Relaxed surfaces of Au3Pt2 (R-3m)

Miller indices refer to the conventional cell with roughly a = 2.8 Å, c = 35.0 Å. A slab's termination, or an adsorbate's site, needn't be the most stable one. Unless it was free, the lattice is the bulk crystal's, which may come from another functional.

A (0001) slab (Au3Pt2), relaxed in r2SCAN with the first 2 atoms held:
5
Lattice="2.8443 0 0 -1.4222 2.4633 0 0 0 23.5943" pbc="T T F"
Au 0 0 5.828
Au 1.422 0.821 8.303
Pt 0 1.642 10.637
Pt 0 0 12.895
Au 1.422 0.821 15.259

A (0001) slab with O added as an adsorbate (Au21OPt14), relaxed in r2SCAN with the first 14 atoms held:
36
Lattice="-1.4222 7.3898 0 -7.1108 2.4633 0 0 0 23.5943" pbc="T T F"
Au 0 0 5.828
Au -4.266 2.463 5.828
Au -1.422 2.463 5.828
Au -5.689 4.927 5.828
Au -2.844 4.927 5.828
Au -7.111 7.39 5.828
Au -4.266 7.39 5.828
Au -1.422 0.821 8.303
Au -5.689 3.284 8.303
Au -2.844 3.284 8.303
Au -7.111 5.748 8.303
Au -4.266 5.748 8.303
Au -1.422 5.748 8.303
Au -5.689 8.211 8.303
Pt -2.844 1.642 10.62
Pt -7.111 4.089 10.629
Pt -4.252 4.114 10.629
Pt -5.703 6.577 10.629
Pt -1.415 4.111 10.659
Pt -2.843 6.56 10.659
Pt -7.119 9.035 10.659
Pt -4.258 2.466 12.87
Pt -1.424 2.455 12.87
Pt -5.689 4.927 12.862
Pt -2.831 4.901 12.936
Pt -7.096 7.414 12.936
Pt -4.273 7.395 12.87
Pt -1.451 7.391 12.936
Au -5.658 3.293 15.215
Au -7.118 5.717 15.215
Au -4.29 5.77 15.215
Au -1.339 0.776 15.25
Au -2.847 3.379 15.25
Au -1.422 5.748 15.307
Au -5.769 8.161 15.25
O -2.844 1.642 16.483

A (0001) slab with O added as an adsorbate (Au21OPt14), relaxed in r2SCAN with the first 21 atoms held:
36
Lattice="-1.4222 7.3898 0 -7.1108 2.4633 0 0 0 23.5943" pbc="T T F"
Au -1.422 0.821 5.836
Au -5.689 3.284 5.836
Au -2.844 3.284 5.836
Au -7.111 5.748 5.836
Au -4.266 5.748 5.836
Au -1.422 5.748 5.836
Au -5.689 8.211 5.836
Pt 0 0 8.199
Pt -4.266 2.463 8.199
Pt -1.422 2.463 8.199
Pt -5.689 4.927 8.199
Pt -2.844 4.927 8.199
Pt -7.111 7.39 8.199
Pt -4.266 7.39 8.199
Pt -2.844 1.642 10.458
Pt -7.111 4.105 10.458
Pt -4.266 4.105 10.458
Pt -1.422 4.105 10.458
Pt -5.689 6.569 10.458
Pt -2.844 6.569 10.458
Pt -7.111 9.032 10.458
Au -1.434 0.835 12.801
Au -5.678 3.271 12.801
Au -2.85 3.267 12.801
Au -7.127 5.745 12.801
Au -1.422 5.748 12.758
Au -4.26 5.763 12.801
Au -5.671 8.214 12.801
Au -5.689 4.927 15.18
Au -2.821 4.891 15.187
Au -7.092 7.428 15.187
Au -1.465 7.387 15.187
Au -4.417 2.523 15.36
Au -1.296 2.564 15.36
Au -4.243 7.23 15.36
O -2.844 1.642 16.463

A (0001) slab with CO added as an adsorbate (Au21COPt14), relaxed in r2SCAN with the first 14 atoms held:
37
Lattice="-1.4222 7.3898 0 -7.1108 2.4633 0 0 0 23.5943" pbc="T T F"
Au 0 0 5.828
Au -4.266 2.463 5.828
Au -1.422 2.463 5.828
Au -5.689 4.927 5.828
Au -2.844 4.927 5.828
Au -7.111 7.39 5.828
Au -4.266 7.39 5.828
Au -1.422 0.821 8.303
Au -5.689 3.284 8.303
Au -2.844 3.284 8.303
Au -7.111 5.748 8.303
Au -4.266 5.748 8.303
Au -1.422 5.748 8.303
Au -5.689 8.211 8.303
Pt -2.858 1.648 10.642
Pt -7.112 4.105 10.639
Pt -4.267 4.108 10.639
Pt -1.422 4.106 10.624
Pt -5.686 6.553 10.644
Pt -2.832 6.579 10.642
Pt -7.108 9.032 10.639
Pt -7.093 2.479 12.928
Pt -4.286 2.472 12.927
Pt -1.417 2.464 12.878
Pt -5.685 4.903 12.932
Pt -2.847 4.925 12.878
Pt -7.111 7.395 12.879
Pt -4.266 7.39 12.869
Au -1.455 0.838 15.235
Au -2.818 3.287 15.232
Au -1.435 5.73 15.233
Au -7.123 5.774 15.235
Au -4.237 5.774 15.237
Au -5.682 8.178 15.234
Au -5.688 3.289 15.334
C -5.676 3.263 17.32
O -5.664 3.241 18.453

A (0001) slab with CO added as an adsorbate (Au21COPt14), relaxed in r2SCAN with the first 14 atoms held:
37
Lattice="-1.4222 7.3898 0 -7.1108 2.4633 0 0 0 23.5943" pbc="T T F"
Au 0 0 5.828
Au -4.266 2.463 5.828
Au -1.422 2.463 5.828
Au -5.689 4.927 5.828
Au -2.844 4.927 5.828
Au -7.111 7.39 5.828
Au -4.266 7.39 5.828
Au -1.422 0.821 8.303
Au -5.689 3.284 8.303
Au -2.844 3.284 8.303
Au -7.111 5.748 8.303
Au -4.266 5.748 8.303
Au -1.422 5.748 8.303
Au -5.689 8.211 8.303
Pt -2.842 1.631 10.631
Pt -7.105 4.106 10.639
Pt -4.269 4.108 10.635
Pt -1.422 4.106 10.628
Pt -7.114 9.027 10.633
Pt -5.688 6.557 10.66
Pt -2.853 6.578 10.651
Pt -7.098 2.468 12.903
Pt -4.271 2.453 12.872
Pt -1.414 2.457 12.874
Pt -5.689 4.894 12.941
Pt -2.86 4.937 12.871
Pt -7.104 7.397 12.902
Pt -4.296 7.398 12.939
Au -1.395 0.83 15.244
Au -2.803 3.301 15.173
Au -1.448 5.738 15.215
Au -5.675 3.333 15.345
Au -7.097 5.764 15.25
Au -4.252 5.761 15.281
Au -5.643 8.202 15.341
C -5.078 1.996 16.899
O -5.135 1.959 18.05

A (0001) slab with CO added as an adsorbate (Au21COPt14), relaxed in r2SCAN with the first 14 atoms held:
37
Lattice="-1.4222 7.3898 0 -7.1108 2.4633 0 0 0 23.5943" pbc="T T F"
Au 0 0 5.828
Au -4.266 2.463 5.828
Au -1.422 2.463 5.828
Au -5.689 4.927 5.828
Au -2.844 4.927 5.828
Au -7.111 7.39 5.828
Au -4.266 7.39 5.828
Au -1.422 0.821 8.303
Au -5.689 3.284 8.303
Au -2.844 3.284 8.303
Au -7.111 5.748 8.303
Au -4.266 5.748 8.303
Au -1.422 5.748 8.303
Au -5.689 8.211 8.303
Pt -2.844 1.642 10.634
Pt -7.11 4.097 10.633
Pt -4.26 4.11 10.633
Pt -5.696 6.572 10.633
Pt -1.415 4.11 10.651
Pt -2.844 6.561 10.651
Pt -7.118 9.036 10.651
Pt -4.255 2.461 12.893
Pt -1.429 2.455 12.893
Pt -5.689 4.927 12.877
Pt -2.835 4.905 12.925
Pt -7.097 7.408 12.925
Pt -4.27 7.4 12.893
Pt -1.445 7.392 12.925
Au -5.684 3.287 15.221
Au -7.11 5.742 15.221
Au -4.271 5.75 15.221
Au -1.381 0.8 15.316
Au -2.847 3.331 15.316
Au -1.422 5.748 15.287
Au -5.727 8.185 15.316
C -2.844 1.642 16.743
O -2.844 1.642 17.905
